Relaxed structures from a DFT study of an O vacancy near the interface of Al2O3 on 4H-SiC(0001)

They can include metastable forms and reference structures, such as a clean host or a free molecule. Learned potentials proposed many of the starting structures, and made any amorphous part.

A periodic cell (Al50C75H4O80Si75), relaxed in r2SCAN:
284
Lattice="11.0974 0 0 -0.4268 11.0892 0 0.2194 0.2714 24.2736" pbc="T T T"
C 8.163 0.788 0.111
C 10.31 3.071 0.219
C 7.298 3.736 0.207
C 4.265 4.428 0.17
C 6.471 6.646 0.217
C 0.423 8.197 0.201
C 5.573 9.618 0.172
C 0.044 0.083 0.281
C 5.159 1.506 0.308
C 3.415 7.502 0.266
C 8.663 8.904 0.254
C 2.573 10.466 0.274
C 2.196 2.326 0.369
C 1.277 5.226 0.373
C 9.445 5.969 0.422
Si 6.471 0.256 0.796
Si 8.59 2.511 0.786
Si 5.592 3.26 0.836
Si 4.725 6.179 0.759
Si 6.878 8.39 0.785
Si 8.985 10.674 0.845
Si 0.443 1.831 0.879
Si 7.715 5.439 0.897
Si 1.689 7.006 0.86
Si 3.909 9.197 0.891
Si 0.858 9.888 0.875
Si 3.476 1.062 0.974
Si 2.622 4.045 0.997
Si 9.9 7.69 0.983
Si 10.69 4.731 1.05
C 6.457 0.288 2.719
C 8.586 2.513 2.721
C 5.59 3.261 2.745
C 4.723 6.217 2.7
C 6.894 8.43 2.708
C 9.011 10.66 2.747
C 3.46 1.05 2.819
C 0.478 1.796 2.774
C 2.605 4.016 2.843
C 7.719 5.463 2.784
C 1.738 6.959 2.769
C 9.869 7.698 2.838
C 3.878 9.195 2.768
C 0.901 9.917 2.769
C 10.705 4.733 2.88
Si 1.744 0.55 3.413
Si 9.856 1.295 3.39
Si 6.88 2.02 3.362
Si 3.901 2.781 3.431
Si 8.983 4.227 3.43
Si 6.006 4.988 3.385
Si 3.035 5.752 3.412
Si 8.148 7.196 3.404
Si 5.174 7.939 3.354
Si 2.175 8.684 3.406
Si 10.287 9.434 3.413
Si 7.305 10.154 3.372
Si 4.332 10.902 3.407
Si 0.898 3.504 3.458
Si 0.048 6.471 3.458
C 1.75 0.549 5.303
C 9.86 1.296 5.293
C 6.873 2.024 5.273
C 3.893 2.772 5.314
C 0.903 3.504 5.334
C 8.997 4.239 5.317
C 6.011 4.991 5.285
C 3.036 5.737 5.306
C 0.049 6.467 5.335
C 8.149 7.204 5.298
C 5.168 7.942 5.267
C 2.18 8.682 5.301
C 10.29 9.433 5.302
C 7.301 10.156 5.276
C 4.318 10.9 5.296
Si 6.452 0.299 5.913
Si 3.461 1.042 5.925
Si 0.471 1.777 5.937
Si 8.571 2.517 5.928
Si 5.604 3.265 5.92
Si 2.613 4.007 5.938
Si 10.711 4.737 5.946
Si 7.719 5.481 5.926
Si 4.743 6.225 5.925
Si 1.757 6.96 5.945
Si 9.857 7.705 5.929
Si 6.87 8.436 5.919
Si 3.891 9.173 5.921
Si 0.901 9.912 5.93
Si 9.004 10.659 5.919
C 6.443 0.296 7.801
C 3.461 1.043 7.808
C 0.477 1.776 7.82
C 8.567 2.519 7.818
C 5.607 3.27 7.808
C 2.613 4.003 7.824
C 10.714 4.736 7.828
C 7.73 5.487 7.81
C 4.745 6.224 7.817
C 1.757 6.95 7.83
C 9.86 7.707 7.807
C 6.868 8.437 7.81
C 3.887 9.175 7.817
C 0.905 9.904 7.815
C 9.003 10.659 7.806
Si 8.139 0.79 8.444
Si 5.174 1.541 8.428
Si 2.189 2.276 8.448
Si 10.28 3.002 8.441
Si 4.324 4.496 8.446
Si 9.435 5.987 8.449
Si 8.574 8.934 8.445
Si 10.72 11.132 8.438
Si 7.307 3.778 8.462
Si 1.327 5.224 8.463
Si 6.456 6.71 8.462
Si 3.463 7.451 8.46
Si 0.471 8.177 8.453
Si 5.593 9.664 8.464
Si 2.607 10.411 8.453
C 8.12 0.785 10.342
C 5.174 1.552 10.299
C 10.269 2.989 10.322
C 4.324 4.49 10.343
C 9.453 6.003 10.322
C 0.48 8.164 10.348
C 8.571 8.941 10.326
C 10.726 11.118 10.324
C 2.196 2.281 10.359
C 7.314 3.798 10.381
C 1.326 5.207 10.369
C 6.463 6.706 10.351
C 3.454 7.446 10.36
C 5.583 9.658 10.374
C 2.606 10.421 10.358
Si 0.473 1.764 10.907
Si 8.552 2.508 10.904
Si 5.612 3.266 10.942
Si 10.688 4.729 10.949
Si 8.998 10.66 10.921
Si 6.405 0.3 10.983
Si 3.485 1.063 10.956
Si 2.621 4.004 10.956
Si 7.783 5.542 11.044
Si 4.76 6.221 10.956
Si 1.749 6.922 10.973
Si 9.856 7.724 10.969
Si 6.872 8.426 11.007
Si 3.875 9.168 10.969
Si 0.905 9.881 10.956
H 0.501 1.72 12.383
H 4.724 6.192 12.449
O 10.581 4.668 12.533
O 6.192 0.365 12.617
O 3.625 1.142 12.63
O 8.435 2.459 12.567
O 5.585 3.183 12.614
O 2.763 4.017 12.637
O 1.833 6.877 12.638
O 9.754 7.902 12.624
O 6.914 8.293 12.607
O 3.753 9.267 12.624
O 0.886 9.677 12.603
O 9.089 10.747 12.557
O 8.007 5.705 12.677
Al 4.261 10.85 13.489
Al 3.959 2.867 13.593
Al 8.124 7.441 13.563
Al 6.898 2.356 13.745
Al 9.342 4.117 13.658
Al 2.015 8.503 13.678
Al 10.193 9.45 13.702
Al 9.585 1.056 13.768
Al 2.564 5.436 13.926
O 10.326 2.639 14.15
O 10.526 11.144 14.414
O 7.973 1.032 14.605
O 5.119 1.902 14.637
O 7.726 3.772 14.595
O 8.712 8.928 14.62
O 2.726 10.181 14.61
O 3.928 4.387 14.742
O 2.895 7.103 14.725
O 2.086 1.765 14.81
O 0.482 8.766 14.797
Al 1.136 11.136 14.887
Al 0.721 2.843 15.041
O 1.266 4.588 14.954
O 9.756 5.24 15.053
O 5.186 10.429 15.125
O 7.625 6.836 15.242
Al 7.929 5.144 15.728
Al 6.7 11.18 15.775
Al 0.133 5.512 15.972
Al 3.855 9.607 16.049
Al 8.153 8.396 16.22
Al 4.757 1.395 16.275
Al 4.432 4.386 16.431
Al 2.86 7.161 16.482
O 11.026 2.417 16.634
O 0.996 6.89 16.631
Al 0.381 8.596 16.611
O 0.668 10.805 16.648
O 6.226 4.38 16.762
O 4.544 7.996 16.817
O 2.332 8.889 16.839
O 6.42 1.39 16.889
O 7.376 10.019 16.904
O 3.512 11.11 17.037
O 4.03 2.769 17.143
O 9.713 8.475 17.142
O 8.87 5.066 17.318
O 3.255 5.541 17.271
O 0.326 4.738 17.642
Al 0.376 1.057 17.688
Al 6.87 2.951 17.698
Al 10.047 3.577 17.726
O 7.296 7.457 17.719
Al 1.963 10.414 17.832
O 8.559 2.618 18.078
Al 5.628 7.772 18.205
Al 1.872 5.182 18.409
Al 8.652 6.489 18.358
Al 3.14 2.026 18.515
O 0.599 9.054 18.584
O 9.77 11.212 18.578
Al 7.097 10.3 18.68
O 5.523 9.476 18.888
Al 9.911 9.126 18.963
O 10.687 2.57 19.183
O 2.364 3.564 19.187
Al 9.165 1.428 19.376
O 6.184 3.466 19.355
O 9.824 7.264 19.418
O 2.656 10.058 19.381
O 7.396 0.8 19.52
O 4.592 1.191 19.471
O 5.358 6.459 19.512
O 8.195 9.32 19.602
O 1.686 6.447 19.685
Al 4.297 10.484 19.675
O 8.139 5.521 19.763
Al 1.774 8.415 19.828
Al 6.48 5.122 19.938
Al 1.02 2.862 20.121
Al 5.875 2.075 20.451
O 3.399 8.156 20.562
Al 9.428 6.299 20.915
O 10.215 9.704 20.948
O 1.523 1.364 21.007
Al 4.418 6.903 21.052
O 9.615 1.179 21.189
O 0.653 4.193 21.183
Al 1.493 5.822 21.43
Al 8.519 9.191 21.398
O 4.514 10.335 21.438
Al 11.148 0.273 21.474
O 1.37 9.057 21.516
O 4.413 2.575 21.602
O 3.409 5.485 21.598
O 11.01 6.842 21.738
O 8.276 7.405 21.706
O 7.184 2.338 21.782
O 6.44 5.151 21.776
O 5.724 7.885 21.848
O 9.235 4.693 22.014
Al 3.026 9.337 22.029
O 7.27 10.365 21.957
Al 2.983 1.446 22.111
Al 8.251 0.951 22.365
Al 7.644 3.955 22.513
Al -0.012 8.522 22.526
Al 5.756 9.604 22.48
Al 3.924 4.076 22.613
Al 6.879 6.789 22.563
Al 10.826 4.21 22.737
O 2.743 10.962 23.02
O 0.388 0.373 23.128
O 3.51 8.037 23.107
O 9.364 9.153 23.112
O 2.589 2.819 23.165
O 1.221 5.254 23.217
H 5.356 1.771 23.488
H 9.716 6.289 23.608

A periodic cell (Al50C75H4O80Si75, charge +1, net moment 1 μB), relaxed in r2SCAN:
284
Lattice="11.0974 0 0 -0.4268 11.0892 0 0.2194 0.2714 24.2736" pbc="T T T"
C 8.173 0.781 0.119
C 10.312 3.057 0.216
C 7.303 3.729 0.213
C 4.271 4.42 0.164
C 6.475 6.64 0.216
C 3.418 7.487 0.246
C 0.436 8.178 0.225
C 8.685 8.898 0.234
C 5.581 9.613 0.165
C 0.053 0.078 0.277
C 5.166 1.498 0.305
C 2.578 10.454 0.278
C 2.203 2.315 0.363
C 1.279 5.205 0.356
C 9.448 5.96 0.421
Si 6.477 0.249 0.8
Si 8.595 2.504 0.795
Si 5.597 3.252 0.839
Si 4.731 6.17 0.755
Si 6.888 8.384 0.775
Si 8.998 10.667 0.846
Si 0.45 1.823 0.883
Si 7.719 5.433 0.902
Si 1.702 6.984 0.864
Si 3.917 9.183 0.882
Si 0.865 9.881 0.881
Si 3.483 1.054 0.974
Si 2.628 4.032 0.993
Si 10.693 4.719 1.045
Si 9.903 7.677 0.993
C 6.462 0.281 2.718
C 8.591 2.507 2.724
C 5.593 3.254 2.744
C 4.727 6.211 2.696
C 6.903 8.425 2.7
C 9.017 10.651 2.745
C 3.464 1.042 2.817
C 0.484 1.789 2.774
C 2.609 4.009 2.838
C 7.723 5.457 2.786
C 1.744 6.947 2.768
C 9.872 7.691 2.841
C 3.882 9.185 2.759
C 0.904 9.91 2.769
C 10.71 4.725 2.876
Si 1.748 0.544 3.416
Si 9.861 1.288 3.393
Si 6.883 2.014 3.365
Si 3.904 2.773 3.431
Si 8.988 4.221 3.432
Si 6.009 4.982 3.385
Si 3.041 5.743 3.413
Si 8.15 7.19 3.408
Si 5.18 7.933 3.351
Si 2.18 8.675 3.404
Si 10.291 9.427 3.418
Si 7.31 10.148 3.373
Si 4.336 10.893 3.405
Si 0.902 3.497 3.459
Si 0.053 6.462 3.459
C 1.754 0.544 5.305
C 9.864 1.289 5.294
C 6.876 2.018 5.275
C 3.895 2.765 5.314
C 0.906 3.499 5.334
C 9.001 4.234 5.319
C 6.013 4.986 5.285
C 3.04 5.731 5.307
C 0.052 6.461 5.336
C 8.152 7.2 5.301
C 5.173 7.938 5.266
C 2.184 8.676 5.3
C 10.294 9.428 5.305
C 7.306 10.15 5.277
C 4.322 10.894 5.295
Si 6.455 0.293 5.915
Si 3.465 1.036 5.926
Si 0.474 1.772 5.938
Si 8.574 2.511 5.93
Si 5.606 3.26 5.92
Si 2.616 4.002 5.938
Si 10.714 4.731 5.948
Si 7.722 5.476 5.927
Si 4.747 6.221 5.926
Si 1.761 6.955 5.947
Si 9.861 7.7 5.932
Si 6.873 8.432 5.923
Si 3.895 9.168 5.923
Si 0.905 9.907 5.933
Si 9.008 10.653 5.922
C 6.446 0.292 7.806
C 3.464 1.038 7.812
C 0.479 1.772 7.823
C 8.571 2.514 7.822
C 5.608 3.266 7.808
C 2.616 4 7.823
C 10.716 4.732 7.831
C 7.732 5.484 7.81
C 4.748 6.223 7.821
C 1.761 6.949 7.833
C 9.863 7.704 7.812
C 6.87 8.434 7.819
C 3.89 9.172 7.824
C 0.908 9.9 7.819
C 9.007 10.655 7.81
Si 8.142 0.784 8.447
Si 5.177 1.537 8.429
Si 2.192 2.274 8.447
Si 10.283 2.999 8.444
Si 4.327 4.494 8.445
Si 9.437 5.984 8.449
Si 10.724 11.128 8.44
Si 7.307 3.774 8.458
Si 1.331 5.223 8.461
Si 6.459 6.706 8.465
Si 3.466 7.45 8.465
Si 0.473 8.174 8.458
Si 8.577 8.931 8.451
Si 5.594 9.661 8.472
Si 2.608 10.407 8.459
C 5.175 1.55 10.303
C 10.271 2.988 10.332
C 4.325 4.49 10.343
C 9.454 6.002 10.322
C 8.574 8.94 10.338
C 10.73 11.115 10.327
C 8.124 0.778 10.351
C 2.199 2.283 10.357
C 7.312 3.795 10.375
C 1.33 5.209 10.367
C 6.466 6.702 10.359
C 3.457 7.449 10.372
C 0.482 8.162 10.359
C 5.582 9.658 10.391
C 2.603 10.42 10.372
Si 0.479 1.761 10.906
Si 8.548 2.507 10.898
Si 5.609 3.267 10.941
Si 10.695 4.733 10.947
Si 9.007 10.658 10.93
Si 6.408 0.303 10.989
Si 3.484 1.066 10.954
Si 2.622 4.006 10.951
Si 7.787 5.532 11.038
Si 4.761 6.218 10.96
Si 1.752 6.921 10.976
Si 9.858 7.72 10.976
Si 6.874 8.422 11.012
Si 3.872 9.171 10.986
Si 0.9 9.879 10.97
H 0.532 1.697 12.38
O 10.594 4.701 12.533
H 4.721 6.185 12.454
O 6.194 0.383 12.63
O 3.619 1.152 12.634
O 8.403 2.467 12.556
O 5.574 3.188 12.615
O 2.759 4.03 12.637
O 1.839 6.883 12.648
O 9.756 7.897 12.637
O 6.916 8.28 12.614
O 0.862 9.67 12.629
O 9.132 10.751 12.574
O 8.029 5.67 12.682
O 3.731 9.288 12.651
Al 4.248 10.887 13.485
Al 3.943 2.883 13.597
Al 9.306 4.151 13.61
Al 8.137 7.439 13.558
Al 6.891 2.354 13.728
Al 2.002 8.524 13.686
Al 10.201 9.455 13.724
Al 9.591 1.061 13.764
Al 2.571 5.472 13.898
O 10.321 2.655 14.053
O 10.532 11.157 14.494
O 7.988 1.032 14.608
O 5.109 1.919 14.645
O 7.72 3.765 14.599
O 8.708 8.933 14.63
O 2.693 10.235 14.64
O 3.935 4.421 14.734
O 2.892 7.138 14.731
O 2.087 1.861 14.775
O 1.269 4.625 14.935
O 0.458 8.743 14.853
Al 1.155 11.247 14.927
Al 0.691 2.907 14.95
O 9.755 5.23 15.051
O 5.162 10.477 15.144
O 7.62 6.828 15.228
Al 7.92 5.14 15.72
Al 6.716 11.172 15.766
Al 0.129 5.49 15.97
Al 3.84 9.632 16.048
Al 8.121 8.374 16.207
Al 4.797 1.375 16.278
Al 4.473 4.415 16.405
O 10.88 2.487 16.518
Al 2.888 7.166 16.48
Al 0.351 8.468 16.634
O 1.035 6.826 16.688
O 6.263 4.409 16.766
O 4.521 8.03 16.833
O 2.291 8.903 16.823
O 0.75 11.11 16.767
O 6.465 1.4 16.9
O 7.344 9.987 16.893
O 4.126 2.793 17.15
O 9.687 8.404 17.147
O 3.507 11.121 17.072
O 8.882 5.083 17.312
O 3.29 5.548 17.271
Al 11.107 1.093 17.552
Al 6.871 2.976 17.716
Al 10.017 3.622 17.699
O 0.335 4.707 17.662
O 7.264 7.437 17.706
Al 1.96 10.376 17.82
O 8.562 2.687 18.204
Al 5.614 7.783 18.223
Al 1.879 5.22 18.386
Al 8.63 6.499 18.359
O 9.52 11.171 18.436
O 0.566 9.066 18.541
Al 3.396 2.171 18.626
Al 7.098 10.3 18.675
O 5.504 9.491 18.886
O 10.83 2.368 19.028
Al 9.863 9.093 18.97
O 2.403 3.585 19.182
Al 9.112 1.41 19.41
O 6.155 3.469 19.366
O 9.823 7.248 19.426
O 2.581 10.142 19.413
O 4.671 1.18 19.484
O 5.332 6.476 19.531
O 7.37 0.799 19.555
O 8.138 9.257 19.6
O 1.676 6.462 19.682
Al 4.269 10.46 19.691
O 8.114 5.527 19.759
Al 1.726 8.427 19.843
Al 6.452 5.134 19.954
Al 1.056 2.83 20.084
Al 5.95 2.048 20.471
O 3.381 8.207 20.527
O 10.182 9.772 20.829
Al 9.412 6.285 20.924
O 1.554 1.34 20.972
O 0.623 4.154 21.134
Al 4.382 6.94 21.074
O 9.64 1.216 21.172
Al 1.484 5.789 21.419
Al 8.532 9.186 21.39
O 4.505 10.342 21.45
Al 11.166 0.268 21.473
O 1.329 9.056 21.531
O 4.423 2.567 21.586
O 3.396 5.484 21.584
O 11.012 6.821 21.735
O 8.277 7.402 21.718
O 7.219 2.34 21.792
O 6.436 5.15 21.786
O 5.718 7.9 21.848
O 9.238 4.684 22.003
Al 3.002 9.347 22.043
O 7.298 10.374 21.959
Al 2.998 1.439 22.115
Al 8.284 0.956 22.388
Al 7.648 3.963 22.528
Al 5.771 9.621 22.476
Al 3.932 4.075 22.608
Al 6.868 6.795 22.565
Al 0.02 8.444 22.596
Al 10.825 4.173 22.726
O 2.724 10.955 23.02
O 0.377 0.41 23.122
O 3.481 8.002 23.076
O 9.417 9.153 23.079
O 2.593 2.813 23.155
O 1.217 5.22 23.193
H 5.363 1.763 23.484
H 9.711 6.275 23.607

A periodic cell (Al50C75H4O80Si75, charge +1, net moment 1 μB), relaxed in r2SCAN:
284
Lattice="11.0974 0 0 -0.4268 11.0892 0 0.2194 0.2714 24.2736" pbc="T T T"
C 8.182 0.779 0.097
C 10.326 3.058 0.218
C 7.313 3.729 0.216
C 4.278 4.418 0.163
C 6.486 6.639 0.219
C 3.428 7.489 0.248
C 0.436 8.186 0.196
C 8.679 8.894 0.248
C 5.589 9.612 0.169
C 0.055 0.076 0.273
C 5.174 1.498 0.304
C 2.583 10.458 0.272
C 2.21 2.315 0.358
C 1.289 5.214 0.365
C 9.456 5.96 0.423
Si 6.488 0.25 0.788
Si 8.605 2.499 0.784
Si 5.605 3.251 0.835
Si 4.738 6.168 0.751
Si 6.891 8.382 0.785
Si 8.998 10.666 0.842
Si 0.458 1.82 0.878
Si 7.728 5.431 0.902
Si 1.702 6.994 0.853
Si 3.923 9.186 0.88
Si 0.868 9.879 0.869
Si 3.489 1.054 0.968
Si 2.635 4.033 0.989
Si 10.701 4.72 1.045
Si 9.911 7.679 0.982
C 6.466 0.28 2.717
C 8.595 2.502 2.723
C 5.597 3.251 2.746
C 4.73 6.208 2.696
C 6.902 8.421 2.709
C 9.017 10.65 2.747
C 3.466 1.04 2.817
C 0.486 1.785 2.775
C 2.612 4.005 2.839
C 7.727 5.453 2.79
C 1.745 6.949 2.765
C 9.876 7.688 2.839
C 3.884 9.185 2.76
C 0.906 9.909 2.766
C 10.712 4.722 2.879
Si 5.18 7.93 3.349
Si 1.75 0.541 3.413
Si 9.863 1.284 3.391
Si 6.887 2.01 3.362
Si 3.908 2.771 3.428
Si 8.99 4.215 3.431
Si 6.012 4.978 3.383
Si 3.041 5.741 3.405
Si 8.154 7.186 3.406
Si 2.18 8.675 3.399
Si 10.292 9.424 3.412
Si 7.311 10.145 3.372
Si 4.339 10.893 3.401
Si 0.904 3.493 3.455
Si 0.054 6.459 3.456
C 1.751 0.542 5.31
C 9.862 1.284 5.3
C 6.877 2.013 5.281
C 3.896 2.761 5.316
C 0.902 3.493 5.334
C 8.998 4.226 5.324
C 6.012 4.98 5.288
C 3.037 5.727 5.303
C 0.049 6.453 5.339
C 8.151 7.193 5.304
C 5.171 7.935 5.267
C 2.181 8.674 5.298
C 10.292 9.423 5.305
C 7.304 10.145 5.28
C 4.321 10.891 5.296
Si 6.453 0.287 5.916
Si 3.463 1.033 5.925
Si 0.47 1.77 5.943
Si 8.574 2.504 5.936
Si 5.606 3.254 5.921
Si 2.612 3.996 5.93
Si 10.71 4.721 5.95
Si 7.719 5.467 5.927
Si 4.744 6.217 5.918
Si 1.758 6.951 5.938
Si 9.859 7.696 5.929
Si 6.872 8.425 5.92
Si 3.892 9.165 5.917
Si 0.903 9.903 5.929
Si 9.005 10.647 5.92
C 6.441 0.282 7.813
C 3.459 1.035 7.817
C 0.469 1.77 7.84
C 8.565 2.501 7.84
C 5.605 3.259 7.819
C 2.606 3.992 7.815
C 10.707 4.719 7.843
C 7.726 5.47 7.818
C 4.743 6.219 7.813
C 1.754 6.944 7.826
C 9.859 7.699 7.813
C 6.867 8.424 7.82
C 3.882 9.167 7.821
C 0.904 9.897 7.821
C 9.001 10.647 7.812
Si 5.172 1.526 8.434
Si 2.186 2.269 8.45
Si 4.311 4.494 8.426
Si 9.431 5.979 8.443
Si 10.716 11.122 8.439
Si 8.136 0.769 8.455
Si 10.267 2.989 8.476
Si 7.308 3.76 8.47
Si 1.325 5.219 8.45
Si 6.453 6.696 8.463
Si 3.458 7.442 8.453
Si 0.47 8.17 8.454
Si 8.572 8.925 8.451
Si 5.588 9.647 8.467
Si 2.604 10.404 8.457
C 5.171 1.54 10.319
C 4.294 4.497 10.313
C 1.322 5.209 10.35
C 9.445 5.997 10.313
C 8.569 8.934 10.344
C 10.719 11.111 10.325
C 8.112 0.747 10.365
C 2.191 2.277 10.368
C 10.239 2.974 10.402
C 7.304 3.775 10.414
C 6.461 6.687 10.365
C 3.446 7.437 10.357
C 0.478 8.162 10.359
C 5.571 9.634 10.383
C 2.599 10.418 10.377
Si 0.476 1.746 10.923
Si 5.566 3.282 10.893
Si 2.601 4.008 10.949
Si 10.696 4.747 10.94
Si 9.008 10.647 10.943
Si 6.394 0.267 11.006
Si 3.481 1.062 10.969
Si 8.499 2.454 10.967
Si 7.789 5.525 11.034
Si 4.747 6.211 10.95
Si 1.745 6.917 10.972
Si 9.855 7.715 10.967
Si 6.869 8.409 11.014
Si 3.859 9.15 10.969
Si 0.892 9.883 10.963
H 0.554 1.64 12.396
H 4.701 6.173 12.443
O 10.658 4.827 12.525
O 6.175 0.262 12.64
O 5.461 3.321 12.56
O 2.702 4.037 12.634
O 1.838 6.895 12.644
O 9.757 7.904 12.626
O 6.927 8.273 12.617
O 3.703 9.238 12.638
O 0.84 9.72 12.627
O 9.169 10.777 12.605
O 3.636 1.148 12.659
O 8.229 2.25 12.659
O 8.064 5.653 12.683
Al 4.236 10.816 13.463
Al 3.818 2.886 13.634
Al 9.394 4.364 13.639
Al 8.153 7.463 13.579
Al 9.558 1.162 13.714
Al 6.719 2.762 13.682
Al 2.016 8.527 13.684
Al 10.214 9.451 13.697
Al 2.528 5.503 13.915
O 10.322 2.765 13.956
O 10.956 0.196 14.591
O 5.211 2.124 14.636
O 7.775 3.855 14.583
O 8.763 8.913 14.646
O 2.728 10.234 14.617
O 3.885 4.45 14.732
O 2.873 7.165 14.75
O 2.118 1.89 14.751
O 0.477 8.806 14.807
O 1.228 4.656 14.937
Al 1.212 11.238 14.947
Al 0.676 2.932 14.957
O 9.76 5.418 15.026
O 8.649 0.808 15.233
O 7.566 6.858 15.221
O 5.135 10.642 15.181
Al 7.912 5.199 15.769
Al 6.771 11.166 15.846
Al 0.119 5.56 16.01
Al 3.821 9.703 16.118
Al 4.841 1.4 16.209
Al 8.131 8.346 16.23
Al 10.293 0.647 16.427
O 10.817 2.389 16.443
Al 4.46 4.448 16.399
Al 2.865 7.225 16.512
Al 0.387 8.62 16.613
O 6.273 4.449 16.721
O 1.002 6.921 16.685
O 0.544 10.9 16.677
O 2.282 8.979 16.847
O 6.479 1.409 16.883
O 4.519 8.105 16.876
O 7.214 9.829 16.863
O 3.398 11.249 16.999
O 4.17 2.815 17.125
O 9.72 8.504 17.141
O 8.964 5.086 17.266
O 3.287 5.582 17.262
O 0.4 4.663 17.588
Al 6.831 3.005 17.702
Al 10.098 3.521 17.706
O 7.313 7.368 17.729
Al 1.84 10.527 17.857
O 9.498 0.247 18.048
O 8.505 2.775 18.107
Al 5.681 7.859 18.24
Al 1.909 5.176 18.393
Al 8.603 6.361 18.393
Al 3.399 2.106 18.566
O 0.57 9.084 18.616
Al 7.3 10.405 18.627
O 5.641 9.548 18.922
Al 9.92 8.854 18.988
O 2.39 3.519 19.14
O 10.65 2.586 19.187
Al 9.131 1.534 19.302
O 6.114 3.482 19.346
O 2.66 10.116 19.341
O 9.851 7.099 19.387
O 4.689 1.169 19.463
O 5.373 6.498 19.532
O 7.373 0.88 19.573
O 8.262 9.278 19.581
O 1.725 6.453 19.668
Al 4.338 10.452 19.688
O 8.112 5.431 19.792
Al 1.816 8.451 19.818
Al 6.432 5.119 19.975
Al 1.014 2.827 20.067
Al 5.996 2.024 20.428
O 3.454 8.222 20.516
Al 9.437 6.221 20.944
O 10.245 9.668 20.925
O 1.545 1.328 20.953
O 9.644 1.11 21.098
Al 4.422 6.941 21.07
O 0.701 4.164 21.161
Al 1.514 5.806 21.416
Al 8.54 9.176 21.397
Al 11.177 0.244 21.462
O 1.398 9.041 21.51
O 4.523 10.356 21.46
O 4.438 2.558 21.582
O 3.43 5.492 21.585
O 11.026 6.825 21.716
O 8.293 7.377 21.677
O 7.245 2.35 21.787
O 6.443 5.146 21.805
O 5.747 7.902 21.859
O 7.3 10.359 21.938
O 9.273 4.665 22.023
Al 3.042 9.356 22.046
Al 3.006 1.444 22.087
Al 8.304 0.944 22.334
Al 7.666 3.954 22.529
Al 0.011 8.493 22.522
Al 5.785 9.619 22.479
Al 3.949 4.065 22.596
Al 6.893 6.792 22.566
Al 10.875 4.167 22.728
O 2.727 10.963 23.017
O 0.362 0.392 23.117
O 2.598 2.808 23.15
O 3.511 8.012 23.081
O 9.379 9.128 23.102
O 1.238 5.242 23.205
H 5.367 1.767 23.483
H 9.727 6.273 23.609
